Relaxed structures from a DFT study of the reaction Si-CH3 + NH3 → Si-NH2 + CH4 of one molecule with one Si-CH3 bond in organosilicate glass (SiCOH) with two methyl groups to three Si (modelled as Si27C18O45H54)

They can include metastable forms, forms that only their symmetry keeps from distorting, and reference structures, such as a clean host or a free molecule. Many lattices were held, and may come from another functional. Learned potentials proposed many of the starting structures, and made any amorphous part.

A cell of the film after the reaction, with the volatile product taken out (17 C, 53 H, 1 N, 45 O and 27 Si atoms), relaxed in r2SCAN+rVV10:
143
Lattice="12.579 0.0609 0.2249 0.062 11.8359 0.0011 0.2299 -0.0009 12.4264" pbc="T T T"
H 3.121 3.955 0.276
Si 2.521 9.019 0.269
O 8.277 10.908 0.268
O 11.992 11.824 0.408
H 7.351 7.927 0.465
C 6.518 8.638 0.506
Si 4.417 11.485 0.487
H 9.032 5.748 0.634
O 3.564 10.151 0.783
Si 2.233 1.771 0.977
C 11.004 9.196 1.02
O 3.634 0.962 1.095
H 11.613 2.874 1.094
C 2.526 3.574 1.111
H 1.576 4.12 1.121
Si 12.392 10.388 1.052
H 10.673 6.037 1.234
H 1.617 6.959 1.234
H 5.74 8.238 1.166
Si 7.089 10.261 1.173
O 5.857 11.332 1.201
H 5.657 6.094 1.263
H 10.078 9.654 1.371
H 5.098 4.537 1.462
H 9.905 4.463 1.481
C 9.724 5.541 1.458
C 2.376 7.691 1.534
H 3.311 7.144 1.696
H 11.233 8.334 1.655
N 5.346 5.399 1.932
H 3.045 3.808 2.045
O 1.215 1.306 2.144
H 9.069 1.649 2.443
O 0.279 10.658 2.366
H 2.066 8.117 2.495
O 7.674 10.093 2.678
O 8.578 7.639 3.002
Si 0.467 0.242 3.096
Si 9.016 6.078 3.066
O 7.703 5.167 3.405
C 8.869 1.527 3.515
Si 6.074 5.303 3.458
H 8.446 0.527 3.65
O 11.64 0.963 3.753
H 8.114 2.268 3.798
H 2.826 5.19 3.77
Si 8.289 9.056 3.764
H 10.592 9.928 3.77
H 1.078 5.175 4.09
O 5.463 4.005 4.212
O 10.1 5.88 4.276
O 5.736 6.65 4.311
Si 10.426 1.777 4.449
O 1.467 11.8 4.388
O 10.826 3.364 4.489
C 9.832 9.695 4.521
C 2.067 5.224 4.556
O 7.155 8.793 4.913
H 4.993 1.113 5.072
O 1.971 2.413 5.141
H 2.159 6.198 5.05
H 9.661 10.588 5.13
H 10.239 8.914 5.174
Si 10.371 4.68 5.327
H 6.682 1.47 5.47
Si 6.462 7.462 5.513
Si 1.617 0.927 5.668
C 5.644 1.652 5.767
Si 5.321 3.454 5.752
Si 2.298 3.881 5.789
O 10.315 1.29 6.009
O 9.026 4.338 6.17
O 7.612 6.545 6.196
O 3.838 3.845 6.326
O 11.561 5.115 6.342
H 7.365 10.892 6.423
O 0.259 0.91 6.527
O 2.797 0.377 6.615
H 0.166 7.678 6.606
O 5.364 7.829 6.624
O 6.414 4.226 6.683
H 11.726 9.178 6.739
H 5.505 1.224 6.763
Si 7.773 5.081 6.904
O 1.271 4.076 7.053
Si 11.371 1.406 7.234
O 4.106 10.021 7.202
H 8.42 0.088 7.335
H 8.753 10.179 7.26
C 7.981 10.952 7.326
C 12.129 8.422 7.422
Si 12.265 4.346 7.611
Si 2.948 11.026 7.709
O 11.476 2.923 7.782
H 11.287 7.853 7.827
Si 4.877 8.753 7.844
O 1.544 10.25 7.778
O 10.865 0.394 8.38
Si 0.509 9.228 8.499
C 8.091 5.291 8.703
O 6.125 9.291 8.725
O 3.885 7.891 8.769
Si 6.947 10.704 8.815
H 4.182 2.7 8.858
H 8.851 6.06 8.87
O 5.843 0.119 8.956
H 8.437 4.36 9.165
C 12.087 5.254 9.192
H 7.177 5.611 9.215
H 12.591 6.222 9.194
O 3.306 11.61 9.173
H 2.474 5.26 9.365
H 11.032 5.404 9.439
O 1.335 8.196 9.448
O 12.07 10.163 9.648
Si 11.444 11.642 9.8
Si 4.537 0.5 9.854
C 4.298 2.321 9.881
Si 2.786 7.636 9.936
H 12.53 4.645 9.986
H 7.965 1.906 10.218
O 7.825 10.619 10.178
H 5.145 2.843 10.339
C 2.71 5.829 10.27
O 12.49 0.845 10.382
H 3.385 2.572 10.428
H 3.687 5.487 10.63
O 10.199 11.553 10.808
H 1.965 5.587 11.035
C 7.941 1.468 11.222
Si 8.636 11.57 11.217
O 3.265 8.442 11.264
O 4.833 11.686 11.323
H 6.91 1.5 11.585
Si 12.719 1.229 11.948
H 8.543 2.097 11.886
H 6.327 8.74 11.926
O 1.742 1.384 11.979
H 12.196 3.65 11.968
H 10.738 2.667 12.149
C 11.793 2.745 12.433
H 11.066 8.844 12.423
O 1.308 9.723 12.439

A cell of the film after the reaction, with the volatile product taken out (17 C, 53 H, 1 N, 45 O and 27 Si atoms), relaxed in r2SCAN+rVV10:
143
Lattice="12.579 0.0609 0.2249 0.062 11.8359 0.0011 0.2299 -0.0009 12.4264" pbc="T T T"
C 6.762 8.641 0.204
O 8.103 11.167 0.24
H 10.375 1.953 0.295
C 11.392 2.358 0.294
H 3.014 4.085 0.412
Si 2.567 8.931 0.358
O 0.948 9.059 0.372
Si 4.331 11.539 0.392
O 3.178 10.425 0.523
H 8.979 5.68 0.63
H 6.234 7.915 0.833
O 3.697 1.093 0.995
Si 2.251 1.836 0.978
C 10.782 9.349 1.048
Si 7.032 10.246 1.064
Si 12.411 10.176 1.117
H 5.758 4.726 1.201
H 10.613 6.023 1.225
O 5.648 11.1 1.209
H 11.662 2.587 1.331
C 2.506 3.628 1.268
H 9.98 10.032 1.332
H 1.556 4.149 1.423
C 9.682 5.493 1.45
H 9.902 4.422 1.473
H 4.534 5.731 1.704
H 2.689 6.865 1.677
H 10.75 8.472 1.7
C 3.091 7.881 1.774
N 5.486 5.433 1.875
H 4.178 7.829 1.879
O 1.271 1.201 2.1
H 3.131 3.769 2.155
O 0.228 10.613 2.406
H 9.018 1.684 2.466
O 7.625 10.031 2.564
H 2.69 8.302 2.702
O 8.497 7.573 2.981
Si 0.465 0.213 3.083
Si 8.96 6.021 3.053
O 7.663 5.082 3.402
C 8.857 1.492 3.533
Si 6.045 5.264 3.466
H 8.468 0.473 3.621
O 11.653 1 3.698
Si 8.2 9.013 3.689
H 10.517 9.86 3.747
H 2.815 5.181 3.822
H 8.088 2.191 3.878
H 1.066 5.213 4.144
O 5.422 3.988 4.257
O 10.044 5.848 4.268
O 5.646 6.598 4.316
Si 10.425 1.752 4.445
O 1.428 11.794 4.406
O 10.785 3.345 4.522
C 9.728 9.661 4.476
C 2.057 5.232 4.608
O 7.043 8.779 4.828
H 9.548 10.576 5.046
H 5.015 1.114 5.109
H 2.178 6.197 5.113
O 1.928 2.411 5.157
H 10.102 8.901 5.173
Si 10.325 4.67 5.342
H 6.692 1.494 5.532
Si 6.392 7.45 5.48
Si 1.595 0.919 5.684
C 5.648 1.656 5.818
Si 5.294 3.452 5.8
Si 2.266 3.869 5.824
O 10.341 1.219 5.993
O 7.576 6.553 6.135
O 8.986 4.346 6.203
O 11.522 5.118 6.346
O 3.801 3.818 6.371
H 7.37 10.841 6.36
O 2.799 0.372 6.603
O 0.262 0.891 6.583
O 5.334 7.813 6.634
O 6.372 4.255 6.724
H 5.506 1.215 6.807
H 11.68 9.21 6.817
Si 7.732 5.119 6.907
H 12.697 7.767 6.884
O 1.226 4.069 7.075
H 8.441 0.056 7.231
Si 11.357 1.382 7.246
O 4.112 10.02 7.208
H 8.762 10.144 7.202
C 7.996 10.924 7.254
C 12.1 8.455 7.491
Si 12.215 4.338 7.615
Si 2.96 11.033 7.71
O 11.427 2.913 7.756
O 1.555 10.259 7.796
H 11.268 7.889 7.921
Si 4.885 8.757 7.858
O 10.835 0.399 8.415
Si 0.517 9.261 8.543
C 8.039 5.408 8.697
O 6.157 9.301 8.702
H 4.163 2.728 8.785
H 8.837 6.144 8.836
O 3.908 7.929 8.829
Si 6.978 10.719 8.758
O 5.87 0.133 8.872
H 8.326 4.486 9.214
C 12.018 5.232 9.203
H 7.137 5.805 9.175
H 12.531 6.196 9.221
O 3.337 11.635 9.164
H 2.441 5.274 9.256
H 10.959 5.393 9.427
O 1.352 8.232 9.489
O 12.106 10.219 9.699
Si 4.588 0.541 9.792
C 4.344 2.36 9.801
Si 11.444 11.684 9.842
H 8.039 1.916 9.915
H 12.438 4.614 10.004
Si 2.786 7.615 9.961
O 7.874 10.681 10.113
H 5.214 2.891 10.199
C 2.684 5.794 10.188
O 12.466 0.935 10.389
H 3.465 2.616 10.401
H 3.655 5.419 10.53
H 1.933 5.525 10.938
O 10.219 11.576 10.884
C 8.016 1.602 10.964
Si 8.62 11.683 11.154
H 6.996 1.733 11.337
O 4.947 11.758 11.265
O 3.254 8.318 11.351
H 8.669 2.274 11.532
H 6.43 8.778 11.7
Si 12.787 1.135 11.977
O 1.751 1.574 11.955
H 11.612 3.294 12.154
H 7.96 8.198 12.371
H 10.822 9.021 12.445
O 12.659 11.506 12.631

A cell of the film after the gas was taken out (18 C, 54 H, 45 O and 27 Si atoms), relaxed in r2SCAN+rVV10:
144
Lattice="12.579 0.0609 0.2249 0.062 11.8359 0.0011 0.2299 -0.0009 12.4264" pbc="T T T"
H 10.303 2.475 0.196
C 11.356 2.766 0.274
H 7.406 8.314 0.255
O 0.887 9.512 0.295
O 8.093 11.335 0.328
C 6.517 8.944 0.374
Si 2.479 9.224 0.416
O 12.138 11.873 0.375
H 2.871 4.342 0.488
Si 4.288 11.815 0.511
H 8.979 5.954 0.732
O 3.229 10.625 0.738
Si 2.142 2.069 1.043
H 5.79 8.393 0.98
O 3.605 1.364 1.073
C 10.739 9.519 1.142
H 6.014 6.177 1.192
Si 6.96 10.535 1.187
Si 12.294 10.479 1.178
H 11.573 2.947 1.333
C 2.314 3.873 1.304
H 10.608 6.289 1.341
O 5.655 11.506 1.309
H 1.331 4.351 1.375
H 5.537 4.479 1.37
H 9.893 10.134 1.451
H 9.886 4.691 1.579
C 9.673 5.764 1.558
H 2.359 7.058 1.586
H 4.374 5.767 1.712
C 5.423 5.482 1.797
C 2.77 8.05 1.803
H 10.8 8.644 1.795
H 3.827 7.939 2.058
O 1.184 1.436 2.18
H 2.85 4.056 2.239
H 8.978 1.963 2.528
O 0.153 10.843 2.479
H 2.26 8.433 2.695
O 7.554 10.288 2.679
O 8.454 7.83 3.073
Si 0.389 0.442 3.163
Si 8.943 6.285 3.162
O 7.658 5.336 3.511
Si 6.027 5.463 3.531
C 8.801 1.771 3.593
H 8.405 0.755 3.677
O 11.582 1.232 3.787
Si 8.143 9.264 3.794
H 10.455 10.115 3.848
H 8.034 2.475 3.931
H 2.793 5.461 3.935
H 1.036 5.415 4.202
O 5.399 4.195 4.327
O 10.028 6.121 4.377
O 5.626 6.819 4.36
O 1.304 0.182 4.473
Si 10.365 2.012 4.52
O 10.746 3.603 4.593
C 9.667 9.92 4.579
C 2.01 5.462 4.698
O 6.986 9.009 4.927
H 9.485 10.838 5.144
H 4.961 1.324 5.194
O 1.898 2.633 5.22
H 2.077 6.421 5.225
H 10.043 9.164 5.279
Si 10.299 4.921 5.432
H 6.644 1.693 5.609
Si 6.335 7.666 5.553
Si 1.541 1.145 5.749
C 5.601 1.864 5.898
Si 5.261 3.663 5.872
Si 2.231 4.087 5.898
O 10.267 1.488 6.069
O 7.513 6.782 6.235
O 8.959 4.596 6.288
O 3.769 4.039 6.438
O 11.501 5.348 6.439
H 7.324 11.085 6.459
O 0.199 1.139 6.633
O 2.733 0.588 6.679
O 5.246 8.018 6.684
O 6.343 4.461 6.794
H 5.457 1.431 6.89
H 11.578 9.411 6.922
Si 7.689 5.343 6.992
H 12.609 7.976 6.965
O 1.195 4.269 7.155
Si 11.299 1.622 7.313
O 4.034 10.229 7.278
H 8.716 10.403 7.314
H 8.364 0.31 7.358
C 7.936 11.169 7.363
C 12.018 8.658 7.585
Si 12.189 4.557 7.706
Si 2.881 11.242 7.78
O 11.38 3.143 7.852
Si 4.811 8.963 7.915
O 1.473 10.473 7.85
H 11.199 8.085 8.03
O 10.783 0.613 8.461
Si 0.447 9.476 8.619
O 6.093 9.501 8.748
H 4.092 2.923 8.849
C 7.985 5.603 8.788
Si 6.896 10.926 8.846
O 3.844 8.134 8.896
O 5.776 0.328 8.969
H 8.758 6.36 8.951
O 3.246 11.833 9.242
H 8.299 4.676 9.279
C 12.012 5.454 9.295
H 7.068 5.953 9.273
H 12.529 6.415 9.307
H 2.433 5.505 9.462
H 10.956 5.617 9.532
O 1.295 8.459 9.564
O 12.04 10.439 9.775
Si 11.307 0.065 9.897
Si 4.49 0.744 9.88
C 4.248 2.564 9.873
H 7.92 2.121 10.041
H 12.441 4.833 10.089
Si 2.737 7.878 10.057
O 7.767 10.871 10.217
H 5.107 3.098 10.29
H 3.355 2.825 10.45
C 2.641 6.07 10.377
O 12.38 1.152 10.459
H 3.602 5.72 10.771
O 10.126 11.795 10.912
C 7.897 1.785 11.084
H 1.866 5.832 11.112
Si 8.479 0.04 11.236
O 4.771 0.138 11.361
O 3.215 8.659 11.403
H 6.873 1.887 11.453
H 8.529 2.46 11.67
H 6.313 9.107 11.808
Si 12.66 1.42 12.043
O 1.656 1.741 12.027
H 11.717 3.706 12.157
H 10.778 9.176 12.545

A cell of the film with the gas or its products, at a minimum along the reaction's path (18 C, 57 H, 1 N, 45 O and 27 Si atoms), relaxed in r2SCAN+rVV10:
148
Lattice="12.579 0.0609 0.2249 0.062 11.8359 0.0011 0.2299 -0.0009 12.4264" pbc="T T T"
C 11.231 2.028 0.248
H 7.609 8.319 0.156
H 2.956 4.168 0.332
O 8.165 11.296 0.257
C 6.675 8.855 0.359
Si 2.595 9.018 0.36
H 10.369 1.421 0.545
H 4.259 7.23 0.529
Si 4.301 11.662 0.483
H 9.169 5.81 0.832
O 3.323 10.412 0.763
Si 2.126 1.933 0.936
O 1.073 9.062 0.924
O 3.563 1.184 1.051
H 11.588 2.55 1.141
C 2.325 3.745 1.119
H 1.349 4.242 1.09
H 6.14 5.924 1.147
H 2.681 6.722 1.142
C 3.396 7.551 1.113
H 6.083 8.249 1.051
Si 7.045 10.488 1.127
C 10.842 9.335 1.171
O 5.713 11.426 1.227
H 10.014 10.043 1.262
Si 12.447 10.193 1.331
H 5.952 4.193 1.484
H 10.764 6.24 1.474
H 4.565 5.278 1.641
C 9.839 5.698 1.692
H 10.086 4.636 1.797
C 5.639 5.198 1.795
H 10.724 8.562 1.932
O 1.113 1.381 2.068
H 2.784 3.968 2.087
H 3.725 7.739 2.141
H 8.831 2.108 2.569
O 7.642 10.287 2.621
O 12.583 10.947 2.776
Si 0.286 0.513 3.143
O 8.507 7.818 3.056
Si 9.041 6.292 3.242
Si 6.14 5.391 3.549
C 8.712 1.833 3.624
O 7.771 5.326 3.599
H 8.379 0.792 3.655
O 11.505 1.371 3.704
H 2.825 5.379 3.804
Si 8.179 9.259 3.758
H 10.488 10.082 3.872
H 7.921 2.468 4.035
H 1.133 5.689 4.272
O 5.665 6.788 4.272
O 5.503 4.163 4.396
O 1.189 0.331 4.471
Si 10.297 2.109 4.505
O 10.078 6.234 4.501
O 10.643 3.694 4.605
C 2.154 5.567 4.648
C 9.672 9.93 4.583
O 6.972 9.018 4.84
H 2.469 6.513 5.101
H 9.478 10.88 5.087
O 1.812 2.78 5.228
H 5.034 1.332 5.313
H 10.014 9.213 5.336
Si 10.343 5.001 5.535
Si 6.304 7.685 5.472
Si 1.478 1.286 5.742
H 6.698 1.722 5.785
Si 5.299 3.687 5.949
Si 2.248 4.22 5.896
O 10.267 1.532 6.037
C 5.643 1.891 6.03
H 12.235 9.43 6.12
O 7.45 6.846 6.248
H 0.566 7.899 6.265
O 3.785 4.07 6.442
O 8.992 4.728 6.408
H 7.362 11.113 6.419
O 11.603 5.339 6.465
O 5.149 8.084 6.527
O 2.719 0.716 6.599
O 0.187 1.25 6.709
O 6.36 4.509 6.876
C 12.412 8.669 6.888
H 5.469 1.473 7.022
H 11.483 8.114 7.04
Si 7.681 5.441 7.057
O 1.255 4.488 7.155
O 4.095 10.377 7.166
H 8.397 0.317 7.347
Si 11.251 1.73 7.309
H 8.751 10.413 7.263
C 7.97 11.177 7.327
Si 2.918 11.359 7.681
O 11.3 3.247 7.827
Si 4.787 9.044 7.771
O 1.535 10.559 7.767
Si 12.247 4.614 7.862
Si 0.455 9.424 8.183
O 10.702 0.736 8.461
O 6.099 9.48 8.616
H 11.2 6.691 8.736
C 7.917 5.773 8.85
O 3.771 8.28 8.753
Si 6.924 10.883 8.795
O 5.829 0.296 8.991
H 4.293 2.986 8.999
H 8.732 6.482 9.019
O 3.212 0.123 9.139
H 0.911 2.548 9.155
C 11.715 5.829 9.164
O 1.165 8.373 9.204
O 11.825 10.24 9.201
H 2.568 5.621 9.316
H 7.004 6.2 9.278
N 0.606 3.491 9.4
H 8.151 4.85 9.391
H 1.429 3.998 9.723
Si 11.354 11.699 9.691
H 11.015 5.325 9.842
H 12.544 6.206 9.765
Si 2.607 7.988 9.846
Si 4.535 0.718 9.882
H 8.172 1.984 9.865
C 4.386 2.548 10.001
C 2.684 6.191 10.245
O 7.788 10.748 10.169
O 12.521 0.714 10.343
H 12.557 3.447 10.421
H 5.243 3.017 10.493
H 3.48 2.804 10.56
H 3.661 5.936 10.671
O 10.216 11.52 10.82
C 8.106 1.674 10.914
H 1.911 5.89 10.96
Si 8.636 11.74 11.14
O 2.849 8.905 11.162
H 7.08 1.839 11.255
O 4.777 11.828 11.322
H 8.759 2.325 11.505
H 6.362 8.955 11.839
Si 12.777 0.943 11.941
O 1.668 1.575 11.911
H 11.098 2.78 11.965
H 11.003 8.864 12.61
O 12.855 11.311 12.601

A cell of the film with the gas or its products, at a minimum along the reaction's path (18 C, 57 H, 1 N, 45 O and 27 Si atoms), relaxed in r2SCAN+rVV10:
148
Lattice="12.579 0.0609 0.2249 0.062 11.8359 0.0011 0.2299 -0.0009 12.4264" pbc="T T T"
H 2.647 4.179 0.231
O 0.958 9.968 0.163
Si 2.457 9.368 0.328
O 8.236 11.079 0.342
H 7.235 8.188 0.465
Si 4.438 11.821 0.511
O 11.762 0.183 0.601
H 8.885 5.913 0.625
C 6.407 8.895 0.578
H 11.343 3.07 0.727
O 3.469 10.559 0.755
Si 2.144 1.904 1.028
O 3.67 1.338 1.053
C 2.153 3.735 1.1
H 5.757 6.157 1.124
H 1.13 4.123 1.152
C 10.918 9.327 1.156
Si 12.254 10.576 1.221
H 5.322 4.453 1.349
H 10.516 6.196 1.254
H 1.962 7.166 1.337
H 5.669 8.453 1.256
Si 7.026 10.492 1.257
O 5.824 11.598 1.31
H 9.733 4.626 1.494
C 9.56 5.707 1.463
H 9.969 9.741 1.498
C 2.472 8.085 1.65
H 4.152 5.724 1.723
C 5.21 5.46 1.767
H 11.175 8.466 1.782
H 2.681 4.056 2
H 3.49 7.824 1.953
O 1.308 1.329 2.287
H 1.958 8.469 2.539
O 0.119 10.822 2.549
H 8.954 1.784 2.57
O 7.632 10.321 2.754
O 8.385 7.813 2.994
Si 8.829 6.254 3.057
Si 0.383 0.418 3.233
O 7.521 5.334 3.388
Si 5.895 5.469 3.472
C 8.789 1.695 3.65
H 2.741 5.269 3.688
H 8.384 0.695 3.829
O 11.597 1.274 3.788
Si 8.164 9.212 3.811
H 8.031 2.433 3.932
H 10.537 9.84 3.894
H 1.004 5.438 4.027
O 5.304 4.208 4.307
O 9.891 6.081 4.284
O 5.534 6.837 4.3
Si 10.361 2.002 4.54
C 2.002 5.423 4.477
O 1.196 0.14 4.61
O 10.691 3.602 4.596
C 9.724 9.743 4.62
H 2.195 6.409 4.912
O 6.977 8.977 4.913
H 9.618 10.698 5.143
H 4.894 1.299 5.157
O 1.732 2.652 5.196
Si 10.165 4.923 5.378
H 10.025 8.989 5.357
H 6.568 1.728 5.548
Si 6.247 7.663 5.505
Si 1.479 1.179 5.816
Si 5.147 3.654 5.839
Si 2.124 4.133 5.779
C 5.524 1.861 5.852
O 10.309 1.483 6.097
O 8.808 4.556 6.196
O 7.374 6.744 6.22
H 12.55 9.303 6.214
O 3.643 4.032 6.377
O 11.31 5.451 6.397
H 1.035 7.919 6.489
H 7.531 10.946 6.489
O 5.133 8.077 6.591
O 2.755 0.72 6.684
O 0.204 1.18 6.808
H 5.416 1.419 6.845
O 6.208 4.437 6.8
C 0.184 8.536 6.801
O 1.081 4.469 6.989
Si 7.571 5.302 6.96
H 11.898 7.937 7.135
O 4.13 10.383 7.272
H 8.59 0.109 7.431
Si 11.277 1.706 7.376
H 8.87 10.189 7.368
C 8.124 10.99 7.409
Si 12.091 4.705 7.635
O 11.344 3.258 7.811
Si 4.795 9.024 7.85
Si 3.014 11.417 7.816
O 1.628 10.649 8.022
Si 0.582 9.456 8.339
O 10.727 0.796 8.589
H 1.06 2.329 8.721
C 7.939 5.551 8.743
O 6.121 9.428 8.686
O 3.768 8.243 8.805
Si 7.019 10.786 8.849
H 2.25 3.423 8.88
H 8.74 6.287 8.868
O 6.006 0.274 8.967
H 4.592 3.084 8.988
O 11.819 10.228 9.149
O 3.407 0.248 9.214
H 8.252 4.617 9.223
C 11.949 5.62 9.211
H 12.401 6.613 9.178
H 7.056 5.93 9.268
N 1.56 2.892 9.408
H 2.406 5.605 9.41
H 10.902 5.719 9.513
O 1.226 8.487 9.481
Si 11.374 11.655 9.754
Si 4.78 0.805 9.892
H 2.075 2.213 9.966
C 4.805 2.645 9.969
H 12.474 5.033 9.971
Si 2.687 7.963 9.986
H 8.238 1.951 10.139
H 5.789 3.003 10.283
C 2.643 6.16 10.323
O 7.802 10.641 10.264
O 12.558 0.564 10.475
H 4.065 3.032 10.678
H 3.618 5.816 10.686
O 10.226 11.401 10.846
H 1.887 5.898 11.069
C 8.149 1.547 11.153
Si 8.671 11.601 11.249
O 3.147 8.79 11.306
O 4.936 0.138 11.362
H 7.124 1.695 11.504
H 10.826 2.844 11.56
H 12.402 3.628 11.675
H 8.802 2.126 11.815
Si 12.653 1.227 11.963
H 6.169 9.031 12.024
O 1.663 1.347 12.089
C 11.777 2.84 12.101
H 11.01 8.982 12.552

A cell of the film with the gas or its products, at a minimum along the reaction's path (18 C, 57 H, 1 N, 45 O and 27 Si atoms), relaxed in r2SCAN+rVV10:
148
Lattice="12.579 0.0609 0.2249 0.062 11.8359 0.0011 0.2299 -0.0009 12.4264" pbc="T T T"
O 0.994 9.85 0.03
H 3.132 3.989 0.194
H 10.683 9.075 0.226
Si 2.463 9.174 0.216
O 8.32 11.008 0.3
H 7.466 8.02 0.38
O 11.919 0.17 0.548
H 11.763 3.25 0.466
C 6.616 8.707 0.454
Si 4.479 11.589 0.5
H 9.048 5.634 0.687
O 3.53 10.301 0.682
Si 2.287 1.82 0.998
C 2.515 3.638 1.025
H 1.548 4.15 0.98
O 3.719 1.064 1.14
H 6.115 6.022 1.149
H 5.851 8.242 1.085
H 10.67 6.127 1.2
H 1.819 6.995 1.197
C 10.963 9.399 1.23
Si 7.142 10.313 1.188
Si 12.38 10.548 1.16
H 5.616 4.33 1.317
O 5.878 11.341 1.266
C 9.788 5.548 1.49
C 2.409 7.864 1.511
H 10.078 4.495 1.566
H 4.479 5.628 1.694
H 10.095 9.889 1.669
C 5.528 5.329 1.758
H 3.416 7.519 1.761
H 11.214 8.516 1.828
H 3.003 3.922 1.961
O 1.308 1.412 2.222
H 1.965 8.264 2.429
O 0.383 10.774 2.442
H 9.103 1.574 2.557
O 7.735 10.119 2.689
O 8.595 7.65 3.002
Si 9.074 6.103 3.09
Si 0.553 0.359 3.18
O 7.789 5.157 3.452
Si 6.157 5.277 3.483
C 8.922 1.519 3.637
H 8.509 0.528 3.842
O 11.715 1.047 3.845
H 2.92 5.138 3.754
Si 8.31 9.061 3.777
H 8.166 2.271 3.886
H 10.659 9.825 3.91
H 1.217 5.386 4.197
O 5.539 3.988 4.255
O 10.161 5.967 4.305
O 5.765 6.614 4.342
O 1.465 0.082 4.491
Si 10.49 1.853 4.529
O 10.849 3.446 4.476
C 2.236 5.315 4.589
C 9.831 9.673 4.606
O 7.149 8.796 4.899
H 2.507 6.283 5.024
H 5.051 1.11 5.145
H 9.658 10.608 5.146
O 1.953 2.536 5.259
Si 10.446 4.756 5.343
H 10.143 8.92 5.338
H 6.743 1.467 5.526
Si 6.475 7.468 5.528
Si 1.66 1.036 5.781
C 5.708 1.652 5.831
Si 5.399 3.456 5.799
Si 2.387 3.995 5.859
O 10.41 1.447 6.115
O 9.122 4.426 6.221
O 7.633 6.584 6.242
H 12.268 9.111 6.247
O 11.675 5.164 6.315
O 3.926 3.876 6.381
H 0.747 7.677 6.362
H 7.506 10.87 6.458
O 5.369 7.863 6.625
O 2.874 0.507 6.697
O 0.321 0.975 6.676
O 6.505 4.228 6.711
H 5.579 1.231 6.831
Si 7.835 5.119 6.942
C 12.553 8.386 7.016
O 1.386 4.297 7.121
H 11.685 7.757 7.234
O 4.231 10.138 7.192
H 8.857 10.117 7.321
Si 11.447 1.555 7.356
C 8.11 10.916 7.37
H 8.641 11.872 7.386
Si 12.371 4.501 7.648
Si 3.073 11.122 7.749
Si 4.924 8.823 7.836
O 1.692 10.315 7.82
O 11.609 3.077 7.882
Si 0.599 9.212 8.27
O 10.881 0.609 8.532
C 8.143 5.288 8.742
O 3.873 8.015 8.745
O 6.187 9.306 8.73
H 4.354 2.772 8.816
Si 7.045 10.699 8.841
H 9.074 5.831 8.915
O 5.983 0.148 8.973
N 12.203 5.388 9.071
H 8.225 4.303 9.214
H 7.337 5.843 9.235
H 12.717 6.249 9.224
O 11.961 10.069 9.224
O 3.453 11.675 9.217
O 1.285 8.164 9.325
H 2.58 5.314 9.376
H 10.14 7.727 9.416
H 11.315 5.406 9.556
Si 11.514 11.526 9.746
C 4.461 2.405 9.843
Si 4.689 0.583 9.866
Si 2.759 7.715 9.886
H 8.367 1.862 10.065
O 7.902 10.592 10.217
H 5.304 2.933 10.303
C 2.755 5.919 10.272
O 12.71 0.463 10.418
H 3.546 2.672 10.382
C 10.192 7.72 10.506
H 3.727 5.631 10.689
H 11.229 7.868 10.815
O 10.338 11.339 10.831
H 9.816 6.772 10.896
H 9.574 8.535 10.883
H 1.981 5.663 11.003
C 8.229 1.482 11.083
H 12.452 3.498 11.193
O 3.144 8.591 11.196
Si 8.773 11.543 11.211
H 7.178 1.611 11.36
O 5 11.839 11.359
H 10.921 2.711 11.589
Si 0.244 1.114 11.656
H 8.827 2.093 11.766
C 11.968 2.804 11.891
H 6.429 8.846 11.877
O 1.824 1.316 12.025
